Relaxed crystal structures

TaW3 (Fm-3m), relaxed in r2SCAN:
{"group": "Fm-3m", "cell": {"a": 6.39}, "sites": [["Ta", "4a", 0, 0, 0], ["W", "4b", 0.5, 0.5, 0.5], ["W", "8c", 0.25, 0.25, 0.25]]}

VW3 (Fm-3m), relaxed in r2SCAN:
{"group": "Fm-3m", "cell": {"a": 6.244}, "sites": [["V", "4a", 0, 0, 0], ["W", "4b", 0.5, 0.5, 0.5], ["W", "8c", 0.25, 0.25, 0.25]]}

TaMo3 (Fm-3m), relaxed in r2SCAN:
{"group": "Fm-3m", "cell": {"a": 6.365}, "sites": [["Ta", "4a", 0, 0, 0], ["Mo", "4b", 0.5, 0.5, 0.5], ["Mo", "8c", 0.25, 0.25, 0.25]]}

V (Im-3m), relaxed in r2SCAN:
{"group": "Im-3m", "cell": {"a": 2.982}, "sites": [["V", "2a", 0, 0, 0]]}

Nb (Im-3m), relaxed in r2SCAN:
{"group": "Im-3m", "cell": {"a": 3.302}, "sites": [["Nb", "2a", 0, 0, 0]]}

NbV (Pm-3m), relaxed in r2SCAN:
{"group": "Pm-3m", "cell": {"a": 3.178}, "sites": [["Nb", "1a", 0, 0, 0], ["V", "1b", 0.5, 0.5, 0.5]]}
